Relaxed surfaces of Au (P63/mmc)

Miller indices refer to the conventional cell with roughly a = 14.2 Å, c = 4.7 Å. A slab's termination, or an adsorbate's site, needn't be the most stable one. Unless it was free, the lattice is the bulk crystal's, which may come from another functional.

A (10-10) slab (Au44), relaxed in r2SCAN+rVV10:
44
Lattice="4.7777 0 0 0 14.2135 0 0 0 24.9509" pbc="T T F"
Au 3.583 0 7.122
Au 3.583 2.78 7.196
Au 3.583 11.434 7.196
Au 1.194 1.36 7.325
Au 1.194 12.853 7.325
Au 1.194 4.011 7.959
Au 1.194 10.203 7.959
Au 3.583 4.355 9.46
Au 3.583 9.858 9.46
Au 3.583 7.107 9.551
Au 3.583 1.411 9.658
Au 3.583 12.802 9.658
Au 1.194 5.71 10.211
Au 1.194 8.503 10.211
Au 1.194 0 10.317
Au 1.194 2.811 10.46
Au 1.194 11.402 10.46
Au 3.583 5.674 12.014
Au 3.583 8.54 12.014
Au 3.583 2.836 12.073
Au 3.583 11.378 12.073
Au 3.583 0 12.165
Au 1.194 7.107 12.786
Au 1.194 1.433 12.937
Au 1.194 4.271 12.877
Au 1.194 9.942 12.877
Au 1.194 12.78 12.937
Au 3.583 4.296 14.491
Au 3.583 9.918 14.491
Au 3.583 7.107 14.634
Au 3.583 1.397 14.739
Au 3.583 12.817 14.739
Au 1.194 5.695 15.293
Au 1.194 8.518 15.293
Au 1.194 0 15.399
Au 1.194 2.752 15.491
Au 1.194 11.462 15.491
Au 3.583 3.096 16.992
Au 3.583 11.117 16.992
Au 3.583 5.747 17.625
Au 3.583 8.467 17.625
Au 1.194 4.327 17.755
Au 1.194 7.107 17.828
Au 1.194 9.886 17.755

A (30-31) slab (Au176), relaxed in r2SCAN+rVV10:
176
Lattice="14.2135 0 0 7.1068 18.8933 0 0 0 28.4542" pbc="T T F"
Au 5.667 2.757 7.443
Au 8.546 2.757 7.443
Au 2.833 2.827 7.475
Au 11.38 2.827 7.475
Au 14.214 2.844 7.502
Au 4.281 5.13 8.136
Au 9.932 5.13 8.136
Au 12.784 5.182 8.114
Au 15.643 5.182 8.114
Au 7.107 5.013 8.257
Au 4.044 7.89 8.533
Au 10.17 7.89 8.533
Au 12.869 7.946 8.511
Au 15.558 7.946 8.511
Au 7.107 0.944 9.022
Au 1.427 0.979 9.031
Au 4.244 0.96 9.033
Au 9.969 0.96 9.033
Au 12.787 0.979 9.031
Au 14.214 10.305 9.269
Au 11.408 10.289 9.355
Au 17.019 10.289 9.355
Au 14.214 13.066 9.635
Au 11.405 13.093 9.727
Au 17.022 13.093 9.727
Au 2.81 3.322 10.217
Au 5.669 3.35 10.189
Au 8.545 3.35 10.189
Au 11.403 3.322 10.217
Au 5.72 6.422 10.223
Au 8.494 6.422 10.223
Au 14.214 3.283 10.273
Au 2.85 6.204 10.418
Au 11.364 6.204 10.418
Au 14.214 6.189 10.413
Au 10.177 15.542 10.374
Au 18.25 15.542 10.374
Au 12.871 15.419 10.464
Au 15.556 15.419 10.464
Au 12.754 18.202 10.744
Au 15.673 18.202 10.744
Au 7.107 18.235 10.79
Au 9.846 18.202 10.825
Au 18.581 18.202 10.825
Au 7.107 8.709 11.217
Au 4.344 8.757 11.176
Au 9.87 8.757 11.176
Au 12.789 8.594 11.32
Au 15.638 8.594 11.32
Au 9.969 11.554 11.503
Au 18.459 11.554 11.503
Au 12.817 11.476 11.58
Au 15.61 11.476 11.58
Au 4.25 1.623 11.96
Au 7.107 1.621 11.969
Au 9.963 1.623 11.96
Au 1.386 1.508 12.076
Au 12.828 1.508 12.076
Au 7.107 4.684 12.204
Au 4.29 4.621 12.278
Au 9.924 4.621 12.278
Au 12.765 4.592 12.339
Au 15.662 4.592 12.339
Au 11.202 13.944 12.421
Au 17.225 13.944 12.421
Au 14.214 13.862 12.49
Au 11.254 16.759 12.72
Au 14.214 16.77 12.678
Au 17.173 16.759 12.72
Au 5.66 7.054 13.08
Au 8.554 7.054 13.08
Au 14.214 6.917 13.245
Au 2.834 6.995 13.157
Au 11.379 6.995 13.157
Au 5.724 10.072 13.29
Au 8.489 10.072 13.29
Au 11.34 9.895 13.451
Au 14.214 9.867 13.503
Au 17.087 9.895 13.451
Au 2.793 0.009 13.848
Au 11.421 0.009 13.848
Au 5.668 0.046 13.868
Au 8.546 0.046 13.868
Au 14.214 2.888 14.147
Au 5.641 2.962 14.127
Au 8.573 2.962 14.127
Au 2.741 2.858 14.212
Au 11.472 2.858 14.212
Au 9.848 12.41 14.242
Au 18.579 12.41 14.242
Au 12.748 12.306 14.327
Au 15.679 12.306 14.327
Au 7.107 12.381 14.308
Au 12.774 15.223 14.587
Au 15.653 15.223 14.587
Au 9.9 15.26 14.606
Au 18.527 15.26 14.606
Au 4.233 5.374 15.003
Au 7.107 5.402 14.951
Au 9.98 5.374 15.003
Au 12.831 5.197 15.165
Au 15.596 5.197 15.165
Au 7.107 8.352 15.209
Au 4.273 8.274 15.298
Au 9.941 8.274 15.298
Au 12.766 8.215 15.374
Au 15.661 8.215 15.374
Au 11.254 17.403 15.734
Au 17.173 17.403 15.734
Au 14.214 17.392 15.776
Au 4.095 1.325 16.034
Au 10.119 1.325 16.034
Au 7.107 1.407 15.964
Au 5.658 10.677 16.115
Au 8.556 10.677 16.115
Au 11.396 10.648 16.176
Au 17.031 10.648 16.176
Au 14.214 10.584 16.25
Au 5.721 13.761 16.378
Au 8.493 13.761 16.378
Au 11.357 13.646 16.494
Au 14.214 13.648 16.485
Au 17.07 13.646 16.494
Au 5.711 3.792 16.874
Au 8.503 3.792 16.874
Au 2.862 3.715 16.951
Au 11.352 3.715 16.951
Au 5.682 6.674 17.134
Au 8.531 6.674 17.134
Au 14.214 6.56 17.237
Au 2.763 6.512 17.278
Au 11.45 6.512 17.278
Au 9.846 15.96 17.629
Au 18.581 15.96 17.629
Au 7.107 15.927 17.664
Au 12.754 15.96 17.71
Au 15.673 15.96 17.71
Au 4.257 9.065 18.036
Au 7.107 9.08 18.041
Au 9.956 9.065 18.036
Au 12.871 18.743 17.99
Au 15.556 18.743 17.99
Au 10.177 18.62 18.08
Au 18.25 18.62 18.08
Au 12.826 8.846 18.231
Au 15.601 8.846 18.231
Au 9.917 11.947 18.237
Au 18.51 11.947 18.237
Au 7.107 11.985 18.181
Au 12.775 11.919 18.265
Au 15.652 11.919 18.265
Au 4.299 2.176 18.727
Au 9.915 2.176 18.727
Au 7.107 2.203 18.819
Au 4.301 4.98 19.099
Au 9.912 4.98 19.099
Au 7.107 4.964 19.186
Au 5.68 14.289 19.424
Au 8.533 14.289 19.424
Au 11.351 14.309 19.421
Au 14.214 14.325 19.432
Au 17.076 14.309 19.421
Au 5.763 7.323 19.943
Au 8.451 7.323 19.943
Au 3.063 7.379 19.921
Au 11.15 7.379 19.921
Au 14.214 10.256 20.197
Au 5.678 10.087 20.34
Au 8.536 10.087 20.34
Au 11.388 10.139 20.318
Au 17.039 10.139 20.318
Au 7.107 12.425 20.953
Au 9.94 12.441 20.979
Au 18.487 12.441 20.979
Au 12.774 12.512 21.012
Au 15.653 12.512 21.012

A (11-20) slab (Au88), relaxed in r2SCAN+rVV10 with the first 36 atoms held:
88
Lattice="4.7777 0 0 0 24.6186 0 0 0 27.3212" pbc="T T F"
Au 1.194 6.603 11.54
Au 3.583 8.356 11.479
Au 1.194 16.263 11.479
Au 3.583 18.016 11.54
Au 1.194 1.612 11.556
Au 3.583 3.259 11.57
Au 1.194 21.36 11.57
Au 3.583 23.006 11.556
Au 1.194 9.145 12.845
Au 3.583 15.474 12.845
Au 3.583 5.738 12.94
Au 3.583 10.725 12.852
Au 1.194 13.894 12.852
Au 1.194 18.88 12.94
Au 1.194 4.094 12.989
Au 3.583 20.525 12.989
Au 3.583 0.789 13.104
Au 1.194 23.829 13.104
Au 1.194 11.52 14.217
Au 3.583 13.098 14.217
Au 3.583 8.215 14.333
Au 1.194 16.403 14.333
Au 1.194 6.571 14.382
Au 3.583 18.048 14.382
Au 1.194 1.585 14.469
Au 3.583 3.164 14.476
Au 1.194 21.454 14.476
Au 3.583 23.034 14.469
Au 1.194 3.954 15.843
Au 3.583 5.706 15.781
Au 1.194 9.05 15.752
Au 3.583 10.697 15.765
Au 1.194 13.922 15.765
Au 3.583 15.568 15.752
Au 1.194 18.912 15.781
Au 3.583 20.665 15.843
Au 3.583 6.174 7.444
Au 1.194 18.444 7.444
Au 3.583 0.707 7.477
Au 1.194 23.912 7.477
Au 1.194 4.791 7.559
Au 3.583 19.828 7.559
Au 1.194 7.519 7.703
Au 3.583 17.099 7.703
Au 1.194 10.307 7.826
Au 3.583 14.311 7.826
Au 3.583 11.606 7.908
Au 1.194 13.012 7.908
Au 1.194 2 8.163
Au 3.583 22.619 8.163
Au 3.583 3.431 8.426
Au 1.194 21.188 8.426
Au 3.583 8.855 8.47
Au 1.194 15.763 8.47
Au 1.194 8.93 10.116
Au 3.583 15.689 10.116
Au 3.583 0.837 10.192
Au 1.194 4.063 10.173
Au 3.583 5.793 10.158
Au 1.194 18.826 10.158
Au 3.583 20.556 10.173
Au 1.194 23.781 10.192
Au 3.583 8.246 17.148
Au 1.194 11.472 17.129
Au 3.583 13.147 17.129
Au 1.194 16.372 17.148
Au 3.583 3.379 17.205
Au 1.194 6.516 17.163
Au 3.583 18.102 17.163
Au 1.194 21.239 17.205
Au 1.194 3.454 18.851
Au 1.194 8.878 18.895
Au 3.583 15.74 18.895
Au 3.583 21.165 18.851
Au 3.583 10.309 19.158
Au 1.194 14.309 19.158
Au 1.194 0.703 19.413
Au 3.583 23.915 19.413
Au 3.583 2.002 19.495
Au 1.194 22.617 19.495
Au 3.583 4.79 19.618
Au 1.194 19.829 19.618
Au 3.583 7.518 19.763
Au 1.194 11.603 19.845
Au 3.583 13.016 19.845
Au 1.194 17.1 19.763
Au 1.194 6.135 19.877
Au 3.583 18.484 19.877

A (0001) slab (Au132), relaxed in r2SCAN+rVV10:
132
Lattice="14.2135 0 0 -7.1068 12.3093 0 0 0 26.1642" pbc="T T F"
Au 7.107 0.85 7.027
Au 5.675 3.277 7.049
Au 8.538 3.277 7.049
Au 4.29 5.73 7.027
Au 9.924 5.73 7.027
Au -1.461 5.77 7.035
Au 1.461 5.77 7.035
Au 7.107 5.756 7.049
Au -2.84 8.159 7.035
Au 2.84 8.159 7.035
Au -1.379 10.69 7.035
Au 1.379 10.69 7.035
Au 4.24 0.808 7.138
Au 9.974 0.808 7.138
Au 2.82 3.268 7.138
Au 11.394 3.268 7.138
Au 0 3.427 7.146
Au 0 8.206 7.054
Au 5.687 8.233 7.138
Au 8.527 8.233 7.138
Au -4.139 10.596 7.146
Au 4.139 10.596 7.146
Au 2.79 1.611 9.485
Au 5.684 1.624 9.537
Au 8.53 1.624 9.537
Au 11.424 1.611 9.485
Au -1.382 3.969 9.535
Au 1.382 3.969 9.535
Au 4.248 4.11 9.537
Au 7.107 4.103 9.518
Au 9.965 4.11 9.537
Au 0 6.524 9.486
Au -2.833 6.571 9.506
Au 2.833 6.571 9.506
Au 5.671 6.575 9.537
Au 8.542 6.575 9.537
Au -1.457 9.047 9.486
Au 1.457 9.047 9.486
Au -4.361 9.128 9.535
Au 4.361 9.128 9.535
Au 7.107 9.088 9.485
Au -2.979 11.522 9.535
Au 0 11.478 9.506
Au 2.979 11.522 9.535
Au 4.112 0.792 11.892
Au 7.107 0.829 11.907
Au 10.102 0.792 11.892
Au 0 3.146 11.906
Au 2.742 3.165 11.892
Au 11.472 3.165 11.892
Au 5.648 3.261 11.912
Au 8.566 3.261 11.912
Au -1.428 5.702 11.875
Au 1.428 5.702 11.875
Au 4.271 5.74 11.907
Au 9.942 5.74 11.907
Au 7.107 5.788 11.912
Au -2.883 8.222 11.875
Au 0 8.206 11.866
Au 2.883 8.222 11.875
Au 5.737 8.352 11.892
Au 8.477 8.352 11.892
Au -4.382 10.736 11.906
Au -1.455 10.695 11.875
Au 1.455 10.695 11.875
Au 4.382 10.736 11.906
Au 2.725 1.573 14.258
Au 5.652 1.615 14.289
Au 8.562 1.615 14.289
Au 11.489 1.573 14.258
Au -1.37 3.957 14.272
Au 1.37 3.957 14.272
Au 4.224 4.087 14.289
Au 7.107 4.103 14.298
Au 9.989 4.087 14.289
Au 0 6.521 14.252
Au -2.835 6.569 14.257
Au 2.835 6.569 14.257
Au 5.679 6.607 14.289
Au 8.534 6.607 14.289
Au -1.459 9.049 14.252
Au 1.459 9.049 14.252
Au -4.365 9.144 14.272
Au 4.365 9.144 14.272
Au 7.107 9.163 14.258
Au -2.995 11.517 14.272
Au 0 11.48 14.257
Au 2.995 11.517 14.272
Au 4.128 0.787 16.629
Au 10.085 0.787 16.629
Au 2.746 3.181 16.629
Au 11.468 3.181 16.629
Au -1.436 5.734 16.627
Au 1.436 5.734 16.627
Au -2.858 8.199 16.627
Au 0 8.206 16.646
Au 2.858 8.199 16.627
Au 5.724 8.341 16.629
Au 8.489 8.341 16.629
Au -1.423 10.685 16.627
Au 1.423 10.685 16.627
Au 7.107 0.832 16.658
Au 0 3.221 16.679
Au 5.65 3.262 16.679
Au 8.564 3.262 16.679
Au 4.274 5.739 16.658
Au 9.94 5.739 16.658
Au 7.107 5.786 16.679
Au -4.317 10.699 16.679
Au 4.317 10.699 16.679
Au 2.968 1.713 19.019
Au 11.246 1.713 19.019
Au -1.42 4.076 19.027
Au 1.42 4.076 19.027
Au 7.107 8.883 19.019
Au -4.287 9.041 19.027
Au 4.287 9.041 19.027
Au -2.867 11.501 19.027
Au 2.867 11.501 19.027
Au 5.728 1.62 19.129
Au 8.486 1.62 19.129
Au 7.107 4.103 19.11
Au 4.267 4.151 19.129
Au 9.947 4.151 19.129
Au 5.645 6.539 19.129
Au 8.568 6.539 19.129
Au -2.817 6.58 19.137
Au 0 6.553 19.115
Au 2.817 6.58 19.137
Au -1.431 9.033 19.115
Au 1.431 9.033 19.115
Au 0 11.459 19.137

A (20-21) slab (Au132), relaxed in r2SCAN+rVV10:
132
Lattice="14.2135 0 0 7.1068 15.5828 0 0 0 27.3223" pbc="T T F"
Au 7.107 6.372 7.397
Au 4.265 6.465 7.408
Au 9.948 6.465 7.408
Au 12.799 6.481 7.427
Au 15.628 6.481 7.427
Au 12.872 9.233 8.148
Au 15.555 9.233 8.148
Au 10.174 9.194 8.158
Au 18.253 9.194 8.158
Au 2.812 4.372 8.62
Au 5.657 4.376 8.627
Au 8.556 4.376 8.627
Au 11.402 4.372 8.62
Au 14.214 4.356 8.672
Au 11.405 11.364 9.424
Au 14.214 11.387 9.367
Au 17.022 11.364 9.424
Au 5.73 7.472 9.57
Au 8.484 7.472 9.57
Au 11.352 7.22 9.762
Au 14.214 7.205 9.777
Au 17.075 7.22 9.762
Au 4.253 2.485 10.039
Au 9.96 2.485 10.039
Au 7.107 2.506 10.078
Au 1.404 2.454 10.166
Au 12.809 2.454 10.166
Au 14.214 14.016 10.23
Au 11.408 14.009 10.286
Au 17.019 14.009 10.286
Au 9.876 9.539 10.95
Au 18.551 9.539 10.95
Au 7.107 5.298 11.018
Au 7.107 9.486 11.004
Au 4.296 5.201 11.099
Au 9.918 5.201 11.099
Au 12.789 9.353 11.078
Au 15.638 9.353 11.078
Au 12.755 5.187 11.182
Au 15.672 5.187 11.182
Au 2.899 0.55 11.469
Au 11.315 0.55 11.469
Au 5.71 0.552 11.512
Au 8.504 0.552 11.512
Au 9.948 12.223 11.777
Au 18.479 12.223 11.777
Au 12.813 12.111 11.855
Au 15.614 12.111 11.855
Au 5.656 7.414 12.414
Au 8.558 7.414 12.414
Au 11.39 7.375 12.529
Au 17.037 7.375 12.529
Au 14.214 3.129 12.573
Au 5.649 3.209 12.587
Au 8.564 3.209 12.587
Au 14.214 7.264 12.614
Au 2.751 3.088 12.664
Au 11.462 3.088 12.664
Au 11.252 14.317 13.157
Au 14.214 14.27 13.227
Au 17.175 14.317 13.157
Au 5.727 10.434 13.256
Au 8.487 10.434 13.256
Au 11.326 10.222 13.398
Au 17.101 10.222 13.398
Au 14.214 10.184 13.451
Au 4.219 5.361 13.924
Au 7.107 5.399 13.871
Au 9.994 5.361 13.924
Au 7.107 1.313 14.096
Au 12.834 5.149 14.066
Au 15.594 5.149 14.066
Au 4.145 1.266 14.165
Au 10.068 1.266 14.165
Au 7.107 8.319 14.708
Au 12.756 12.374 14.735
Au 15.671 12.374 14.735
Au 7.107 12.453 14.75
Au 9.858 12.495 14.658
Au 18.569 12.495 14.658
Au 4.284 8.208 14.793
Au 9.93 8.208 14.793
Au 12.762 8.169 14.908
Au 15.665 8.169 14.908
Au 2.841 3.359 15.546
Au 11.373 3.359 15.546
Au 5.706 3.472 15.468
Au 8.507 3.472 15.468
Au 12.817 15.03 15.811
Au 15.61 15.03 15.811
Au 10.006 15.033 15.854
Au 18.421 15.033 15.854
Au 5.648 10.396 16.14
Au 8.565 10.396 16.14
Au 5.682 6.23 16.244
Au 8.531 6.23 16.244
Au 11.403 10.382 16.223
Au 17.024 10.382 16.223
Au 14.214 6.096 16.319
Au 14.214 10.285 16.304
Au 2.769 6.044 16.372
Au 11.444 6.044 16.372
Au 4.301 1.574 17.036
Au 9.913 1.574 17.036
Au 7.107 1.567 17.092
Au 8.511 13.129 17.157
Au 14.214 13.077 17.244
Au 19.916 13.129 17.157
Au 11.36 13.098 17.284
Au 17.067 13.098 17.284
Au 7.107 8.378 17.545
Au 4.246 8.363 17.56
Au 9.968 8.363 17.56
Au 12.836 8.111 17.752
Au 15.591 8.111 17.752
Au 4.298 4.219 17.898
Au 9.916 4.219 17.898
Au 7.107 4.196 17.955
Au 7.107 11.226 18.65
Au 9.919 11.21 18.702
Au 12.764 11.207 18.696
Au 15.663 11.207 18.696
Au 18.509 11.21 18.702
Au 5.765 6.35 19.174
Au 8.449 6.35 19.174
Au 3.067 6.388 19.165
Au 11.146 6.388 19.165
Au 5.693 9.101 19.896
Au 8.521 9.101 19.896
Au 11.372 9.118 19.914
Au 17.055 9.118 19.914
Au 14.214 9.211 19.925

A (21-31) slab (Au176), relaxed in r2SCAN+rVV10:
176
Lattice="14.995 0 0 -3.6919 16.7242 0 0 0 31.5947" pbc="T T F"
Au 7.866 7.518 7.504
Au 5.232 8.175 8.076
Au 5.777 10.895 8.554
Au 9.202 5.469 8.681
Au 2.581 8.769 8.707
Au 10.104 8.151 9.107
Au 6.414 5.884 9.174
Au 3.218 11.502 9.159
Au -0.081 9.352 9.309
Au 3.765 6.47 9.79
Au 7.423 8.94 9.76
Au 12.206 9.885 9.846
Au 0.658 12.055 9.761
Au 5.347 13.342 9.849
Au 10.478 3.393 9.867
Au 11.41 5.965 10.331
Au 7.741 3.815 10.422
Au -1.919 12.541 10.394
Au 2.652 13.936 10.421
Au 1.147 7.042 10.46
Au 9.581 10.558 10.517
Au 6.077 15.983 10.456
Au 4.676 9.303 10.594
Au 11.675 1.267 11.047
Au 5.078 4.383 11.047
Au -1.496 7.621 11.01
Au 3.354 16.546 10.988
Au 6.921 11.331 11.075
Au -0.016 14.501 11.12
Au 8.585 6.613 11.177
Au 1.945 9.88 11.228
Au 4.393 0.41 11.722
Au 9.04 1.699 11.68
Au 12.694 3.798 11.653
Au 7.474 13.97 11.719
Au 2.445 4.955 11.798
Au 5.927 7.115 11.811
Au -0.788 10.448 11.846
Au 10.838 8.367 11.857
Au 4.07 11.732 11.944
Au 11.529 11.295 12.344
Au 6.429 2.269 12.359
Au -0.188 5.463 12.393
Au 4.737 14.469 12.435
Au 9.925 4.431 12.456
Au 3.26 7.694 12.491
Au 8.05 9.072 12.519
Au 1.328 12.328 12.586
Au 8.908 11.917 12.948
Au 3.765 2.865 12.958
Au 7.174 4.964 13.136
Au 12.162 6.236 13.129
Au 0.513 8.278 13.123
Au -1.434 13.129 13.122
Au 2.065 15.059 13.076
Au 7.025 16.384 13.11
Au 5.369 9.589 13.27
Au 11.467 2.312 13.688
Au -0.653 15.769 13.668
Au 7.848 0.217 13.821
Au 12.837 8.953 13.782
Au 6.19 12.339 13.757
Au 10.953 13.686 13.824
Au 4.432 5.466 13.858
Au 9.419 6.877 13.882
Au 2.66 10.103 13.97
Au 10.165 9.656 14.348
Au 8.606 2.893 14.382
Au 13.531 4.097 14.423
Au 1.821 6.071 14.386
Au 8.334 14.305 14.411
Au 4.984 0.915 14.497
Au -0.018 10.8 14.537
Au 3.432 12.937 14.484
Au 6.681 7.437 14.553
Au 12.75 0.272 15.022
Au -0.724 6.701 15.136
Au 7.491 10.19 15.091
Au 12.302 11.488 15.134
Au 0.691 13.584 15.093
Au 5.564 14.82 15.139
Au 5.772 3.469 15.162
Au 10.779 4.717 15.195
Au 3.945 7.867 15.307
Au -1.991 14.405 15.634
Au 10.006 0.839 15.693
Au 11.548 7.405 15.77
Au 4.793 10.768 15.799
Au 9.555 12.088 15.795
Au 2.8 15.451 15.825
Au 8.033 5.293 15.902
Au 1.343 8.451 15.961
Au 10.402 14.989 16.287
Au 7.261 1.415 16.4
Au 12.268 2.662 16.433
Au 8.784 8.036 16.455
Au -1.338 9.272 16.502
Au 2.045 11.368 16.461
Au 6.857 12.666 16.504
Au 0.077 16.155 16.458
Au 5.29 5.859 16.572
Au 7.667 15.419 17.042
Au 13.056 5.216 17.098
Au 10.915 9.918 17.111
Au -0.629 12.056 17.057
Au 1.223 0.061 17.209
Au 4.508 2.035 17.172
Au 9.434 3.238 17.213
Au 6.014 8.551 17.184
Au 4.183 13.2 17.247
Au 11.687 12.753 17.625
Au 13.608 0.665 17.737
Au 4.929 15.979 17.713
Au 10.192 5.914 17.774
Au 3.395 9.17 17.771
Au 8.158 10.517 17.837
Au 1.51 13.903 17.813
Au 6.572 3.819 17.906
Au 0.006 7.087 17.927
Au 8.979 13.267 18.325
Au 10.866 1.167 18.458
Au 7.322 6.471 18.484
Au 12.282 7.797 18.518
Au 0.787 9.726 18.473
Au -1.16 14.577 18.472
Au 2.186 16.62 18.466
Au -0.721 3.266 18.637
Au 5.44 10.939 18.646
Au -1.976 10.528 19.009
Au 8.115 1.701 19.139
Au 6.297 13.784 19.076
Au 11.087 15.162 19.104
Au 3.233 0.668 19.202
Au 11.611 3.862 19.236
Au 9.611 8.387 19.159
Au 2.819 11.561 19.25
Au 10.278 11.124 19.65
Au 0.14 12.407 19.749
Au 3.51 14.489 19.737
Au 0.599 1.176 19.797
Au 8.421 15.741 19.783
Au 5.346 2.333 19.941
Au 8.999 4.432 19.915
Au 13.646 5.721 19.872
Au 6.874 8.886 19.875
Au -2.592 12.975 20.367
Au 5.762 16.243 20.418
Au 12.962 1.749 20.548
Au 6.365 4.865 20.548
Au -0.632 8.355 20.475
Au 7.427 11.525 20.52
Au 10.993 6.31 20.607
Au 0.849 15.235 20.585
Au 9.671 13.553 21.001
Au 8.27 6.873 21.139
Au 4.767 12.298 21.077
Au -1.794 15.814 21.135
Au 10.299 2.316 21.172
Au 11.696 8.92 21.174
Au 1.271 10.315 21.201
Au 6.629 0.166 21.264
Au 7.562 2.739 21.728
Au 9.001 9.514 21.746
Au 2.141 12.971 21.748
Au -1.306 10.801 21.834
Au 6.924 13.916 21.835
Au 10.583 16.386 21.805
Au -0.567 13.504 22.285
Au 11.625 0.247 22.421
Au 11.129 11.354 22.436
Au 4.244 14.705 22.488
Au 8.838 0.662 22.914
Au 11.767 14.087 22.887
Au 8.571 11.96 23.04
Au 9.116 14.681 23.519
Au 6.482 15.338 24.09

A (10-11) slab (Au132), relaxed in r2SCAN+rVV10:
132
Lattice="14.2135 0 0 7.1068 13.204 0 0 0 27.5189" pbc="T T F"
Au 12.796 7.85 7.29
Au 15.631 7.85 7.29
Au 4.271 7.93 7.343
Au 7.107 7.87 7.329
Au 9.943 7.93 7.343
Au 14.214 5.524 7.919
Au 5.662 5.602 7.944
Au 8.551 5.602 7.944
Au 11.385 5.574 7.906
Au 17.042 5.574 7.906
Au 14.214 12.704 7.931
Au 11.431 12.669 8.026
Au 16.996 12.669 8.026
Au 12.842 10.343 8.554
Au 15.585 10.343 8.554
Au 10.067 10.41 8.725
Au 18.36 10.41 8.725
Au 4.253 3.41 8.809
Au 7.107 3.423 8.835
Au 9.96 3.41 8.809
Au 12.816 3.348 8.898
Au 15.611 3.348 8.898
Au 2.855 1.182 9.677
Au 5.7 1.179 9.745
Au 8.513 1.179 9.745
Au 11.358 1.182 9.677
Au 5.727 8.37 9.714
Au 8.486 8.37 9.714
Au 11.37 8.136 9.776
Au 14.214 8.149 9.757
Au 17.058 8.136 9.776
Au 4.279 5.816 10.542
Au 9.935 5.816 10.542
Au 7.107 5.903 10.515
Au 12.776 5.791 10.565
Au 15.651 5.791 10.565
Au 14.214 12.033 10.698
Au 11.147 12.111 10.734
Au 17.28 12.111 10.734
Au 2.744 3.371 11.449
Au 11.469 3.371 11.449
Au 14.214 3.419 11.401
Au 5.652 3.5 11.424
Au 8.562 3.5 11.424
Au 12.756 9.811 11.616
Au 15.671 9.811 11.616
Au 9.864 9.865 11.641
Au 18.563 9.865 11.641
Au 7.107 9.875 11.684
Au 4.154 1.183 12.343
Au 7.107 1.223 12.322
Au 10.059 1.183 12.343
Au 11.386 7.441 12.515
Au 14.214 7.395 12.517
Au 17.041 7.441 12.515
Au 5.673 7.465 12.487
Au 8.54 7.465 12.487
Au 12.779 12.146 13.231
Au 15.648 12.146 13.231
Au 4.235 5.097 13.337
Au 7.107 5.117 13.349
Au 9.979 5.097 13.337
Au 9.876 12.185 13.275
Au 18.551 12.185 13.275
Au 12.835 4.958 13.372
Au 15.592 4.958 13.372
Au 5.729 9.975 14.147
Au 8.485 9.975 14.147
Au 2.77 2.748 14.244
Au 11.444 2.748 14.244
Au 11.342 9.836 14.182
Au 14.214 9.816 14.169
Au 17.086 9.836 14.182
Au 5.672 2.787 14.288
Au 8.542 2.787 14.288
Au 4.28 7.491 15.004
Au 7.107 7.538 15.002
Au 9.934 7.491 15.004
Au 12.78 7.467 15.032
Au 15.647 7.467 15.032
Au 4.154 0.545 15.176
Au 7.107 0.505 15.197
Au 10.059 0.545 15.176
Au 14.214 5.058 15.835
Au 2.757 5.068 15.878
Au 5.649 5.122 15.903
Au 8.565 5.122 15.903
Au 11.456 5.068 15.878
Au 12.758 11.433 16.095
Au 15.669 11.433 16.095
Au 7.107 11.513 16.118
Au 9.851 11.561 16.07
Au 18.576 11.561 16.07
Au 4.041 2.821 16.785
Au 10.173 2.821 16.785
Au 7.107 2.899 16.821
Au 14.214 9.03 17.004
Au 5.669 9.142 16.953
Au 8.545 9.142 16.953
Au 11.386 9.117 16.977
Au 17.042 9.117 16.977
Au 4.263 6.797 17.743
Au 9.951 6.797 17.743
Au 2.855 0.546 17.841
Au 11.358 0.546 17.841
Au 5.7 0.55 17.774
Au 8.513 0.55 17.774
Au 12.834 6.562 17.805
Au 15.593 6.562 17.805
Au 7.107 6.783 17.762
Au 8.505 11.585 18.621
Au 19.923 11.585 18.621
Au 11.36 11.522 18.71
Au 14.214 11.509 18.684
Au 17.067 11.522 18.71
Au 2.96 4.522 18.794
Au 11.254 4.522 18.794
Au 5.735 4.589 18.965
Au 8.478 4.589 18.965
Au 4.324 2.263 19.493
Au 9.889 2.263 19.493
Au 7.107 2.228 19.588
Au 12.769 9.33 19.575
Au 15.658 9.33 19.575
Au 7.107 9.408 19.599
Au 9.935 9.359 19.613
Au 18.492 9.359 19.613
Au 11.378 7.003 20.176
Au 17.049 7.003 20.176
Au 5.689 7.083 20.229
Au 8.524 7.083 20.229
Au 14.214 7.063 20.189
